Relaxed structures from a DFT study of these cases:
- a single W adatom on Cu(111)
- a 2-atom W cluster on Cu(111)
- a 3-atom W cluster on Cu(111)
- a 4-atom W cluster on Cu(111)
- a 5-atom W cluster on Cu(111)
- a 6-atom W cluster on Cu(111)

They can include metastable forms and reference structures, such as a clean host or a free molecule. Learned potentials proposed many of the starting structures, and made any amorphous part.

A slab (Cu64W4), relaxed in r2SCAN+rVV10 with the first 32 atoms held:
68
Lattice="10.0709 0 0 5.0354 8.7217 0 0 0 24.7" pbc="T T F"
Cu 1.259 0.727 2
Cu 3.777 0.727 2
Cu 6.294 0.727 2
Cu 8.812 0.727 2
Cu 2.518 2.907 2
Cu 5.035 2.907 2
Cu 7.553 2.907 2
Cu 10.071 2.907 2
Cu 3.777 5.088 2
Cu 6.294 5.088 2
Cu 8.812 5.088 2
Cu 11.33 5.088 2
Cu 5.035 7.268 2
Cu 7.553 7.268 2
Cu 10.071 7.268 2
Cu 12.589 7.268 2
Cu 2.518 1.454 4.056
Cu 5.035 1.454 4.056
Cu 7.553 1.454 4.056
Cu 10.071 1.454 4.056
Cu 3.777 3.634 4.056
Cu 6.294 3.634 4.056
Cu 8.812 3.634 4.056
Cu 11.33 3.634 4.056
Cu 5.035 5.814 4.056
Cu 7.553 5.814 4.056
Cu 10.071 5.814 4.056
Cu 12.589 5.814 4.056
Cu 6.294 7.995 4.056
Cu 8.812 7.995 4.056
Cu 11.33 7.995 4.056
Cu 13.848 7.995 4.056
Cu 1.288 2.167 6.045
Cu 8.798 2.181 6.045
Cu 10.091 4.392 6.045
Cu 0.04 0.008 6.09
Cu 2.521 0.025 6.13
Cu 5.048 0.006 6.118
Cu 3.824 2.177 6.058
Cu 6.328 2.187 6.131
Cu 7.554 4.343 6.09
Cu 5.046 4.367 6.112
Cu 12.585 4.39 6.09
Cu 3.791 6.55 6.113
Cu 6.309 6.546 6.113
Cu 11.332 6.529 6.131
Cu 8.816 6.583 6.057
Cu 12.575 8.703 6.057
Cu 10.084 2.915 7.931
Cu 8.777 0.658 8.004
Cu 2.622 2.911 8.004
Cu 8.785 5.175 8.005
Cu 5.08 2.913 8.148
Cu 12.585 7.25 8.147
Cu 7.554 7.304 8.148
Cu 3.794 0.749 8.162
Cu 6.319 0.723 8.161
Cu 3.785 5.091 8.161
Cu 6.316 5.092 8.16
Cu 5.049 7.283 8.161
Cu 10.07 7.271 8.162
Cu 1.257 0.765 8.319
Cu 7.602 2.913 8.323
Cu 11.326 5.065 8.324
W 9.396 1.689 10.195
W 11.491 2.926 10.195
W 9.371 4.122 10.194
W 10.088 2.911 12.221

A slab (Cu64W4), relaxed in r2SCAN+rVV10 with the first 32 atoms held:
68
Lattice="10.0709 0 0 5.0354 8.7217 0 0 0 24.7" pbc="T T F"
Cu 1.259 0.727 2
Cu 3.777 0.727 2
Cu 6.294 0.727 2
Cu 8.812 0.727 2
Cu 2.518 2.907 2
Cu 5.035 2.907 2
Cu 7.553 2.907 2
Cu 10.071 2.907 2
Cu 3.777 5.088 2
Cu 6.294 5.088 2
Cu 8.812 5.088 2
Cu 11.33 5.088 2
Cu 5.035 7.268 2
Cu 7.553 7.268 2
Cu 10.071 7.268 2
Cu 12.589 7.268 2
Cu 2.518 1.454 4.056
Cu 5.035 1.454 4.056
Cu 7.553 1.454 4.056
Cu 10.071 1.454 4.056
Cu 3.777 3.634 4.056
Cu 6.294 3.634 4.056
Cu 8.812 3.634 4.056
Cu 11.33 3.634 4.056
Cu 5.035 5.814 4.056
Cu 7.553 5.814 4.056
Cu 10.071 5.814 4.056
Cu 12.589 5.814 4.056
Cu 6.294 7.995 4.056
Cu 8.812 7.995 4.056
Cu 11.33 7.995 4.056
Cu 13.848 7.995 4.056
Cu 0.006 0.003 6.111
Cu 2.524 0.011 6.076
Cu 5.039 0.019 6.075
Cu 1.286 2.171 6.097
Cu 3.781 2.201 6.093
Cu 6.301 2.181 6.107
Cu 8.805 2.173 6.087
Cu 10.098 4.341 6.066
Cu 2.539 4.351 6.089
Cu 5.045 4.374 6.105
Cu 7.549 4.354 6.089
Cu 6.283 6.543 6.104
Cu 11.303 6.529 6.111
Cu 13.832 6.54 6.101
Cu 8.796 6.569 6.081
Cu 12.584 8.715 6.095
Cu 6.309 0.733 8.149
Cu 8.787 0.696 8.146
Cu 3.806 0.806 8.1
Cu 10.086 2.778 8.113
Cu 5.051 2.931 8.132
Cu 11.44 5.018 8.129
Cu 7.449 7.334 8.147
Cu 10.023 7.393 8.134
Cu 1.234 0.717 8.163
Cu 2.523 2.876 8.241
Cu 7.554 2.883 8.181
Cu 3.795 5.089 8.154
Cu 6.289 5.09 8.188
W 8.866 5.087 8.248
Cu 4.991 7.263 8.157
Cu 12.573 7.268 8.156
Cu 2.664 0.134 10.034
W 10.095 4.282 10.239
W 11.08 6.442 10.194
W 8.698 6.445 10.306

A slab (Cu64W4), relaxed in RPBE with the first 32 atoms held:
68
Lattice="10.3891 0 0 5.1946 8.9972 0 0 0 25.4805" pbc="T T F"
Cu 1.299 0.75 2.063
Cu 3.896 0.75 2.063
Cu 6.493 0.75 2.063
Cu 9.091 0.75 2.063
Cu 2.598 2.999 2.063
Cu 5.194 2.999 2.063
Cu 7.792 2.999 2.063
Cu 10.389 2.999 2.063
Cu 3.896 5.249 2.063
Cu 6.493 5.249 2.063
Cu 9.091 5.249 2.063
Cu 11.688 5.249 2.063
Cu 5.194 7.498 2.063
Cu 7.792 7.498 2.063
Cu 10.389 7.498 2.063
Cu 12.987 7.498 2.063
Cu 2.598 1.5 4.184
Cu 5.194 1.5 4.184
Cu 7.792 1.5 4.184
Cu 10.389 1.5 4.184
Cu 3.896 3.749 4.184
Cu 6.493 3.749 4.184
Cu 9.091 3.749 4.184
Cu 11.688 3.749 4.184
Cu 5.194 5.998 4.184
Cu 7.792 5.998 4.184
Cu 10.389 5.998 4.184
Cu 12.987 5.998 4.184
Cu 6.493 8.248 4.184
Cu 9.091 8.248 4.184
Cu 11.688 8.248 4.184
Cu 14.286 8.248 4.184
Cu 2.605 0.005 6.307
Cu 5.194 0.002 6.264
Cu 7.791 0.002 6.262
Cu 9.093 2.236 6.295
Cu 1.307 2.254 6.307
Cu 3.905 2.255 6.288
Cu 6.504 2.269 6.255
Cu 2.599 4.498 6.264
Cu 5.217 4.498 6.256
Cu 7.809 4.509 6.278
Cu 10.387 4.492 6.277
Cu 3.897 6.747 6.262
Cu 9.084 6.75 6.277
Cu 11.675 6.741 6.262
Cu 6.482 6.757 6.295
Cu 15.574 8.992 6.312
Cu 6.477 0.828 8.33
Cu 3.955 5.196 8.33
Cu 12.975 7.492 8.304
Cu 1.287 0.743 8.413
Cu 3.899 0.775 8.417
Cu 2.621 2.989 8.417
Cu 5.216 3.011 8.39
Cu 7.806 3.027 8.37
Cu 10.379 2.982 8.399
Cu 6.525 5.247 8.37
Cu 11.691 5.167 8.362
Cu 9.116 5.263 8.43
Cu 7.772 7.498 8.399
Cu 10.32 7.541 8.361
Cu 9.074 0.76 8.463
Cu 5.195 7.478 8.464
W 13.152 5.99 10.506
W 11.763 8.395 10.506
W 10.768 6.217 10.551
W 14.142 8.165 10.603

A slab (Cu64W4), relaxed in PBEsol with the first 32 atoms held:
68
Lattice="10.08 0 0 5.04 8.7295 0 0 0 24.7222" pbc="T T F"
Cu 1.26 0.728 2.002
Cu 3.78 0.728 2.002
Cu 6.3 0.728 2.002
Cu 8.82 0.728 2.002
Cu 2.52 2.91 2.002
Cu 5.04 2.91 2.002
Cu 7.56 2.91 2.002
Cu 10.08 2.91 2.002
Cu 3.78 5.093 2.002
Cu 6.3 5.093 2.002
Cu 8.82 5.093 2.002
Cu 11.34 5.093 2.002
Cu 5.04 7.275 2.002
Cu 7.56 7.275 2.002
Cu 10.08 7.275 2.002
Cu 12.6 7.275 2.002
Cu 2.52 1.455 4.06
Cu 5.04 1.455 4.06
Cu 7.56 1.455 4.06
Cu 10.08 1.455 4.06
Cu 3.78 3.637 4.06
Cu 6.3 3.637 4.06
Cu 8.82 3.637 4.06
Cu 11.34 3.637 4.06
Cu 5.04 5.819 4.06
Cu 7.56 5.819 4.06
Cu 10.08 5.819 4.06
Cu 12.6 5.819 4.06
Cu 6.3 8.002 4.06
Cu 8.82 8.002 4.06
Cu 11.34 8.002 4.06
Cu 13.861 8.002 4.06
Cu 2.523 0.002 6.129
Cu 5.035 0.004 6.082
Cu 7.556 0.001 6.08
Cu 1.263 2.185 6.129
Cu 3.784 2.185 6.11
Cu 6.305 2.2 6.076
Cu 8.819 2.17 6.112
Cu 2.521 4.359 6.082
Cu 5.058 4.361 6.076
Cu 7.567 4.369 6.095
Cu 10.071 4.353 6.091
Cu 3.779 6.544 6.08
Cu 8.805 6.545 6.091
Cu 11.32 6.536 6.075
Cu 6.289 6.553 6.112
Cu 15.109 8.723 6.13
Cu 6.287 0.803 8.088
Cu 7.568 2.934 8.133
Cu 3.839 5.043 8.088
Cu 11.338 5.011 8.103
Cu 6.325 5.087 8.133
Cu 10.008 7.314 8.103
Cu 12.577 7.261 8.061
Cu 1.246 0.72 8.175
Cu 3.781 0.749 8.182
Cu 8.8 0.744 8.206
Cu 2.539 2.9 8.182
Cu 5.055 2.919 8.151
Cu 10.068 2.895 8.166
Cu 8.829 5.097 8.169
Cu 5.044 7.25 8.206
Cu 7.541 7.272 8.166
W 12.743 5.771 10.214
W 10.38 5.993 10.237
W 11.369 8.15 10.214
W 13.73 7.927 10.282

A slab (Cu64W4), relaxed in RPBE with the first 32 atoms held:
68
Lattice="10.3891 0 0 5.1946 8.9972 0 0 0 25.4805" pbc="T T F"
Cu 1.299 0.75 2.063
Cu 3.896 0.75 2.063
Cu 6.493 0.75 2.063
Cu 9.091 0.75 2.063
Cu 2.598 2.999 2.063
Cu 5.194 2.999 2.063
Cu 7.792 2.999 2.063
Cu 10.389 2.999 2.063
Cu 3.896 5.249 2.063
Cu 6.493 5.249 2.063
Cu 9.091 5.249 2.063
Cu 11.688 5.249 2.063
Cu 5.194 7.498 2.063
Cu 7.792 7.498 2.063
Cu 10.389 7.498 2.063
Cu 12.987 7.498 2.063
Cu 2.598 1.5 4.184
Cu 5.194 1.5 4.184
Cu 7.792 1.5 4.184
Cu 10.389 1.5 4.184
Cu 3.896 3.749 4.184
Cu 6.493 3.749 4.184
Cu 9.091 3.749 4.184
Cu 11.688 3.749 4.184
Cu 5.194 5.998 4.184
Cu 7.792 5.998 4.184
Cu 10.389 5.998 4.184
Cu 12.987 5.998 4.184
Cu 6.493 8.248 4.184
Cu 9.091 8.248 4.184
Cu 11.688 8.248 4.184
Cu 14.286 8.248 4.184
Cu 1.316 2.231 6.231
Cu 3.927 2.241 6.244
Cu 9.065 2.241 6.231
Cu 10.394 4.522 6.231
Cu 9.079 6.779 6.243
Cu 12.962 8.972 6.243
Cu 0.024 0.006 6.28
Cu 2.582 0.02 6.319
Cu 5.193 -0.001 6.301
Cu 6.516 2.25 6.319
Cu 5.193 4.498 6.296
Cu 7.783 4.472 6.28
Cu 12.966 4.517 6.28
Cu 6.491 6.747 6.295
Cu 11.675 6.725 6.319
Cu 14.284 6.747 6.296
Cu 10.387 2.998 8.173
Cu 9.037 0.669 8.263
Cu 2.69 2.993 8.264
Cu 9.046 5.332 8.264
Cu 6.503 0.737 8.404
Cu 3.898 0.765 8.404
Cu 5.228 2.997 8.388
Cu 3.888 5.242 8.402
Cu 6.5 5.245 8.402
Cu 5.191 7.506 8.402
Cu 7.774 7.528 8.387
Cu 10.372 7.493 8.404
Cu 12.966 7.467 8.388
Cu 1.276 0.787 8.615
Cu 7.834 2.997 8.616
Cu 11.663 5.21 8.616
W 9.695 1.767 10.495
W 11.8 3.012 10.495
W 9.669 4.212 10.495
W 10.389 2.996 12.562

A slab (Cu64W4), relaxed in PBEsol with the first 32 atoms held:
68
Lattice="10.08 0 0 5.04 8.7295 0 0 0 24.7222" pbc="T T F"
Cu 1.26 0.728 2.002
Cu 3.78 0.728 2.002
Cu 6.3 0.728 2.002
Cu 8.82 0.728 2.002
Cu 2.52 2.91 2.002
Cu 5.04 2.91 2.002
Cu 7.56 2.91 2.002
Cu 10.08 2.91 2.002
Cu 3.78 5.093 2.002
Cu 6.3 5.093 2.002
Cu 8.82 5.093 2.002
Cu 11.34 5.093 2.002
Cu 5.04 7.275 2.002
Cu 7.56 7.275 2.002
Cu 10.08 7.275 2.002
Cu 12.6 7.275 2.002
Cu 2.52 1.455 4.06
Cu 5.04 1.455 4.06
Cu 7.56 1.455 4.06
Cu 10.08 1.455 4.06
Cu 3.78 3.637 4.06
Cu 6.3 3.637 4.06
Cu 8.82 3.637 4.06
Cu 11.34 3.637 4.06
Cu 5.04 5.819 4.06
Cu 7.56 5.819 4.06
Cu 10.08 5.819 4.06
Cu 12.6 5.819 4.06
Cu 6.3 8.002 4.06
Cu 8.82 8.002 4.06
Cu 11.34 8.002 4.06
Cu 13.861 8.002 4.06
Cu 0.026 0.002 6.096
Cu 2.509 0.018 6.135
Cu 5.039 0 6.121
Cu 1.278 2.163 6.053
Cu 3.814 2.172 6.062
Cu 6.321 2.182 6.136
Cu 8.794 2.175 6.053
Cu 7.548 4.34 6.096
Cu 5.037 4.364 6.116
Cu 10.086 4.39 6.053
Cu 12.584 4.387 6.096
Cu 3.78 6.548 6.116
Cu 6.3 6.545 6.115
Cu 11.329 6.528 6.135
Cu 8.81 6.582 6.062
Cu 12.573 8.703 6.062
Cu 10.079 2.91 7.942
Cu 8.769 0.648 8.012
Cu 2.613 2.906 8.013
Cu 8.776 5.175 8.013
Cu 3.784 0.741 8.165
Cu 6.309 0.716 8.165
Cu 5.073 2.908 8.151
Cu 3.775 5.088 8.164
Cu 6.306 5.09 8.164
Cu 12.581 7.246 8.151
Cu 5.038 7.281 8.164
Cu 7.544 7.304 8.151
Cu 10.065 7.271 8.165
Cu 1.244 0.757 8.337
Cu 7.593 2.908 8.338
Cu 11.321 5.063 8.338
W 9.389 1.683 10.194
W 11.487 2.923 10.194
W 9.364 4.12 10.194
W 10.081 2.908 12.218

A slab (Cu64W5, net moment 1.5 μB), relaxed in r2SCAN+rVV10 with the first 32 atoms held:
69
Lattice="10.0709 0 0 5.0354 8.7217 0 0 0 24.7" pbc="T T F"
Cu 1.259 0.727 2
Cu 3.777 0.727 2
Cu 6.294 0.727 2
Cu 8.812 0.727 2
Cu 2.518 2.907 2
Cu 5.035 2.907 2
Cu 7.553 2.907 2
Cu 10.071 2.907 2
Cu 3.777 5.088 2
Cu 6.294 5.088 2
Cu 8.812 5.088 2
Cu 11.33 5.088 2
Cu 5.035 7.268 2
Cu 7.553 7.268 2
Cu 10.071 7.268 2
Cu 12.589 7.268 2
Cu 2.518 1.454 4.056
Cu 5.035 1.454 4.056
Cu 7.553 1.454 4.056
Cu 10.071 1.454 4.056
Cu 3.777 3.634 4.056
Cu 6.294 3.634 4.056
Cu 8.812 3.634 4.056
Cu 11.33 3.634 4.056
Cu 5.035 5.814 4.056
Cu 7.553 5.814 4.056
Cu 10.071 5.814 4.056
Cu 12.589 5.814 4.056
Cu 6.294 7.995 4.056
Cu 8.812 7.995 4.056
Cu 11.33 7.995 4.056
Cu 13.848 7.995 4.056
Cu 2.515 0.003 6.113
Cu 5.03 0.002 6.109
Cu 7.565 0.007 6.098
Cu 10.068 0.02 6.099
Cu 1.265 2.184 6.137
Cu 3.761 2.174 6.099
Cu 6.296 2.184 6.077
Cu 8.828 2.168 6.098
Cu 5.026 4.355 6.073
Cu 7.559 4.369 6.072
Cu 10.072 4.357 6.113
Cu 12.576 4.35 6.099
Cu 3.781 6.542 6.077
Cu 6.304 6.542 6.072
Cu 8.819 6.545 6.089
Cu 11.329 6.536 6.109
Cu 6.298 0.703 8.129
Cu 4.992 2.86 8.11
Cu 7.62 2.895 8.074
Cu 3.714 5.073 8.11
Cu 6.277 5.078 8.095
Cu 5.058 7.332 8.074
Cu 12.57 7.283 8.129
Cu 1.274 0.733 8.187
Cu 3.776 0.713 8.193
Cu 2.519 2.908 8.219
Cu 10.084 2.917 8.187
Cu 8.843 5.113 8.158
Cu 11.318 5.094 8.193
Cu 7.591 7.282 8.158
Cu 10.081 7.273 8.153
Cu 8.798 0.719 8.262
W 6.386 2.32 10.184
W 3.943 6.551 10.184
W 4.867 4.263 10.298
W 7.529 4.34 10.28
W 6.264 6.531 10.28

A slab (Cu64W5, net moment 1.3 μB), relaxed in r2SCAN+rVV10 with the first 32 atoms held:
69
Lattice="10.0709 0 0 5.0354 8.7217 0 0 0 24.7" pbc="T T F"
Cu 1.259 0.727 2
Cu 3.777 0.727 2
Cu 6.294 0.727 2
Cu 8.812 0.727 2
Cu 2.518 2.907 2
Cu 5.035 2.907 2
Cu 7.553 2.907 2
Cu 10.071 2.907 2
Cu 3.777 5.088 2
Cu 6.294 5.088 2
Cu 8.812 5.088 2
Cu 11.33 5.088 2
Cu 5.035 7.268 2
Cu 7.553 7.268 2
Cu 10.071 7.268 2
Cu 12.589 7.268 2
Cu 2.518 1.454 4.056
Cu 5.035 1.454 4.056
Cu 7.553 1.454 4.056
Cu 10.071 1.454 4.056
Cu 3.777 3.634 4.056
Cu 6.294 3.634 4.056
Cu 8.812 3.634 4.056
Cu 11.33 3.634 4.056
Cu 5.035 5.814 4.056
Cu 7.553 5.814 4.056
Cu 10.071 5.814 4.056
Cu 12.589 5.814 4.056
Cu 6.294 7.995 4.056
Cu 8.812 7.995 4.056
Cu 11.33 7.995 4.056
Cu 13.848 7.995 4.056
Cu 2.515 0.019 6.08
Cu 7.557 0.018 6.08
Cu 3.777 2.186 6.103
Cu 6.295 2.186 6.103
Cu 8.819 2.191 6.135
Cu 11.325 2.191 6.135
Cu 2.528 4.351 6.085
Cu 5.036 4.353 6.073
Cu 7.545 4.351 6.084
Cu 10.072 4.359 6.081
Cu 3.792 6.544 6.091
Cu 6.282 6.544 6.09
Cu 8.807 6.535 6.075
Cu 11.337 6.534 6.075
Cu 10.072 8.718 6.091
Cu 5.036 8.712 6.163
Cu 5.037 2.917 8.141
Cu 8.793 5.016 8.107
Cu 11.35 5.015 8.107
Cu 3.806 5.072 8.121
Cu 6.267 5.071 8.118
Cu 10.075 7.246 8.099
Cu 7.505 7.318 8.067
Cu 12.643 7.316 8.068
Cu 1.268 0.744 8.197
Cu 8.805 0.743 8.197
Cu 3.781 0.766 8.158
Cu 6.293 0.765 8.157
Cu 2.537 2.901 8.201
Cu 7.537 2.901 8.201
Cu 10.072 2.903 8.218
Cu 5.039 7.241 8.287
W 7.624 5.952 10.169
W 12.514 5.95 10.173
W 10.07 5.613 10.299
W 8.811 7.952 10.275
W 11.343 7.955 10.275

A slab (Cu64W5, net moment 0.8 μB), relaxed in r2SCAN+rVV10 with the first 32 atoms held:
69
Lattice="10.0709 0 0 5.0354 8.7217 0 0 0 24.7" pbc="T T F"
Cu 1.259 0.727 2
Cu 3.777 0.727 2
Cu 6.294 0.727 2
Cu 8.812 0.727 2
Cu 2.518 2.907 2
Cu 5.035 2.907 2
Cu 7.553 2.907 2
Cu 10.071 2.907 2
Cu 3.777 5.088 2
Cu 6.294 5.088 2
Cu 8.812 5.088 2
Cu 11.33 5.088 2
Cu 5.035 7.268 2
Cu 7.553 7.268 2
Cu 10.071 7.268 2
Cu 12.589 7.268 2
Cu 2.518 1.454 4.056
Cu 5.035 1.454 4.056
Cu 7.553 1.454 4.056
Cu 10.071 1.454 4.056
Cu 3.777 3.634 4.056
Cu 6.294 3.634 4.056
Cu 8.812 3.634 4.056
Cu 11.33 3.634 4.056
Cu 5.035 5.814 4.056
Cu 7.553 5.814 4.056
Cu 10.071 5.814 4.056
Cu 12.589 5.814 4.056
Cu 6.294 7.995 4.056
Cu 8.812 7.995 4.056
Cu 11.33 7.995 4.056
Cu 13.848 7.995 4.056
Cu 10.085 4.401 6.045
Cu 8.854 6.534 6.044
Cu 2.518 0.006 6.066
Cu 5.028 0.006 6.113
Cu 1.264 2.178 6.066
Cu 3.768 2.176 6.123
Cu 6.288 2.184 6.126
Cu 8.791 2.177 6.055
Cu 2.519 4.351 6.113
Cu 5.035 4.353 6.126
Cu 7.562 4.366 6.117
Cu 6.281 6.524 6.055
Cu 13.843 6.537 6.105
Cu 11.354 6.555 6.119
Cu 12.582 8.72 6.105
Cu 15.1 8.718 6.086
Cu 10.038 3.008 7.969
Cu 7.624 7.189 7.968
Cu 1.262 0.729 8.101
Cu 8.782 0.771 8.13
Cu 5.059 7.219 8.131
Cu 3.784 0.687 8.219
Cu 6.29 0.726 8.17
Cu 2.487 2.933 8.219
Cu 5.003 2.888 8.19
Cu 7.55 2.918 8.172
Cu 3.773 5.084 8.17
Cu 6.302 5.079 8.172
Cu 8.829 5.097 8.174
Cu 11.342 5.113 8.157
Cu 10.099 7.266 8.157
Cu 12.633 7.294 8.216
W 10.358 1.923 10.155
W 6.845 8.009 10.155
W 14.492 8.368 10.383
W 2.687 1.553 10.46
W 1.009 0.578 12.094

A slab (Cu64W5, net moment 0.4 μB), relaxed in RPBE with the first 32 atoms held:
69
Lattice="10.3891 0 0 5.1946 8.9972 0 0 0 25.4805" pbc="T T F"
Cu 1.299 0.75 2.063
Cu 3.896 0.75 2.063
Cu 6.493 0.75 2.063
Cu 9.091 0.75 2.063
Cu 2.598 2.999 2.063
Cu 5.194 2.999 2.063
Cu 7.792 2.999 2.063
Cu 10.389 2.999 2.063
Cu 3.896 5.249 2.063
Cu 6.493 5.249 2.063
Cu 9.091 5.249 2.063
Cu 11.688 5.249 2.063
Cu 5.194 7.498 2.063
Cu 7.792 7.498 2.063
Cu 10.389 7.498 2.063
Cu 12.987 7.498 2.063
Cu 2.598 1.5 4.184
Cu 5.194 1.5 4.184
Cu 7.792 1.5 4.184
Cu 10.389 1.5 4.184
Cu 3.896 3.749 4.184
Cu 6.493 3.749 4.184
Cu 9.091 3.749 4.184
Cu 11.688 3.749 4.184
Cu 5.194 5.998 4.184
Cu 7.792 5.998 4.184
Cu 10.389 5.998 4.184
Cu 12.987 5.998 4.184
Cu 6.493 8.248 4.184
Cu 9.091 8.248 4.184
Cu 11.688 8.248 4.184
Cu 14.286 8.248 4.184
Cu 5.194 0.005 6.295
Cu 7.801 0.005 6.29
Cu 10.387 0.015 6.284
Cu 3.879 2.242 6.279
Cu 9.103 2.24 6.284
Cu 1.305 2.253 6.316
Cu 6.5 2.252 6.264
Cu 5.182 4.491 6.258
Cu 7.796 4.502 6.261
Cu 10.388 4.498 6.296
Cu 12.972 4.488 6.279
Cu 6.498 6.749 6.261
Cu 9.091 6.748 6.282
Cu 11.691 6.745 6.295
Cu 3.901 6.753 6.263
Cu 7.791 8.996 6.296
Cu 5.156 2.938 8.346
Cu 7.858 2.976 8.347
Cu 3.824 5.245 8.346
Cu 6.478 5.24 8.328
Cu 5.208 7.566 8.347
Cu 3.896 0.732 8.429
Cu 6.498 0.729 8.396
Cu 1.317 0.759 8.421
Cu 10.406 3.01 8.421
Cu 9.115 5.262 8.42
Cu 11.673 5.257 8.429
Cu 7.816 7.512 8.42
Cu 10.395 7.501 8.39
Cu 12.971 7.512 8.395
Cu 9.082 0.745 8.474
Cu 2.606 3.004 8.463
W 6.543 2.434 10.509
W 5.032 4.405 10.518
W 4.08 6.699 10.509
W 7.708 4.471 10.575
W 6.427 6.689 10.575

A slab (Cu64W5), relaxed in PBEsol with the first 32 atoms held:
69
Lattice="10.08 0 0 5.04 8.7295 0 0 0 24.7222" pbc="T T F"
Cu 1.26 0.728 2.002
Cu 3.78 0.728 2.002
Cu 6.3 0.728 2.002
Cu 8.82 0.728 2.002
Cu 2.52 2.91 2.002
Cu 5.04 2.91 2.002
Cu 7.56 2.91 2.002
Cu 10.08 2.91 2.002
Cu 3.78 5.093 2.002
Cu 6.3 5.093 2.002
Cu 8.82 5.093 2.002
Cu 11.34 5.093 2.002
Cu 5.04 7.275 2.002
Cu 7.56 7.275 2.002
Cu 10.08 7.275 2.002
Cu 12.6 7.275 2.002
Cu 2.52 1.455 4.06
Cu 5.04 1.455 4.06
Cu 7.56 1.455 4.06
Cu 10.08 1.455 4.06
Cu 3.78 3.637 4.06
Cu 6.3 3.637 4.06
Cu 8.82 3.637 4.06
Cu 11.34 3.637 4.06
Cu 5.04 5.819 4.06
Cu 7.56 5.819 4.06
Cu 10.08 5.819 4.06
Cu 12.6 5.819 4.06
Cu 6.3 8.002 4.06
Cu 8.82 8.002 4.06
Cu 11.34 8.002 4.06
Cu 13.861 8.002 4.06
Cu 2.517 0.002 6.118
Cu 5.034 0.002 6.112
Cu 7.571 0.006 6.105
Cu 10.077 0.019 6.105
Cu 1.265 2.185 6.14
Cu 3.76 2.174 6.099
Cu 6.305 2.182 6.079
Cu 8.835 2.171 6.105
Cu 5.029 4.359 6.073
Cu 7.566 4.37 6.079
Cu 10.08 4.361 6.118
Cu 12.583 4.352 6.098
Cu 6.307 6.55 6.079
Cu 8.824 6.549 6.096
Cu 11.339 6.541 6.112
Cu 3.782 6.552 6.079
Cu 6.301 0.698 8.138
Cu 5.001 2.855 8.095
Cu 7.621 2.89 8.089
Cu 3.713 5.085 8.095
Cu 6.28 5.081 8.095
Cu 5.053 7.338 8.089
Cu 12.574 7.29 8.138
Cu 1.274 0.734 8.189
Cu 3.78 0.714 8.197
Cu 2.524 2.912 8.228
Cu 10.092 2.919 8.189
Cu 8.847 5.112 8.167
Cu 11.328 5.098 8.197
Cu 7.591 7.288 8.167
Cu 10.083 7.276 8.154
Cu 8.806 0.719 8.258
W 6.351 2.316 10.19
W 4.862 4.262 10.25
W 3.921 6.524 10.19
W 7.514 4.336 10.278
W 6.252 6.522 10.278

A slab (Cu64W5, net moment 0.5 μB), relaxed in RPBE with the first 32 atoms held:
69
Lattice="10.3891 0 0 5.1946 8.9972 0 0 0 25.4805" pbc="T T F"
Cu 1.299 0.75 2.063
Cu 3.896 0.75 2.063
Cu 6.493 0.75 2.063
Cu 9.091 0.75 2.063
Cu 2.598 2.999 2.063
Cu 5.194 2.999 2.063
Cu 7.792 2.999 2.063
Cu 10.389 2.999 2.063
Cu 3.896 5.249 2.063
Cu 6.493 5.249 2.063
Cu 9.091 5.249 2.063
Cu 11.688 5.249 2.063
Cu 5.194 7.498 2.063
Cu 7.792 7.498 2.063
Cu 10.389 7.498 2.063
Cu 12.987 7.498 2.063
Cu 2.598 1.5 4.184
Cu 5.194 1.5 4.184
Cu 7.792 1.5 4.184
Cu 10.389 1.5 4.184
Cu 3.896 3.749 4.184
Cu 6.493 3.749 4.184
Cu 9.091 3.749 4.184
Cu 11.688 3.749 4.184
Cu 5.194 5.998 4.184
Cu 7.792 5.998 4.184
Cu 10.389 5.998 4.184
Cu 12.987 5.998 4.184
Cu 6.493 8.248 4.184
Cu 9.091 8.248 4.184
Cu 11.688 8.248 4.184
Cu 14.286 8.248 4.184
Cu 2.6 0.005 6.25
Cu 1.304 2.25 6.249
Cu 9.071 2.241 6.245
Cu 10.403 4.537 6.228
Cu 6.477 6.735 6.245
Cu 9.13 6.741 6.228
Cu 5.182 0.01 6.302
Cu 7.79 0 6.295
Cu 3.882 2.241 6.317
Cu 6.486 2.252 6.307
Cu 2.599 4.483 6.302
Cu 5.193 4.49 6.307
Cu 7.798 4.502 6.297
Cu 3.895 6.747 6.295
Cu 11.714 6.763 6.301
Cu 15.577 8.993 6.273
Cu 10.354 3.102 8.22
Cu 7.863 7.417 8.22
Cu 1.311 0.757 8.328
Cu 6.486 0.749 8.407
Cu 9.062 0.789 8.407
Cu 5.163 2.981 8.43
Cu 7.793 3.009 8.413
Cu 3.892 5.242 8.408
Cu 6.502 5.244 8.412
Cu 9.107 5.258 8.408
Cu 11.699 5.272 8.394
Cu 5.214 7.452 8.407
Cu 10.415 7.496 8.394
Cu 3.898 0.71 8.506
Cu 2.564 3.021 8.505
Cu 13.031 7.523 8.464
W 10.698 1.944 10.439
W 7.035 8.294 10.441
W 14.992 8.657 10.734
W 2.718 1.572 10.812
W 1.04 0.59 12.438
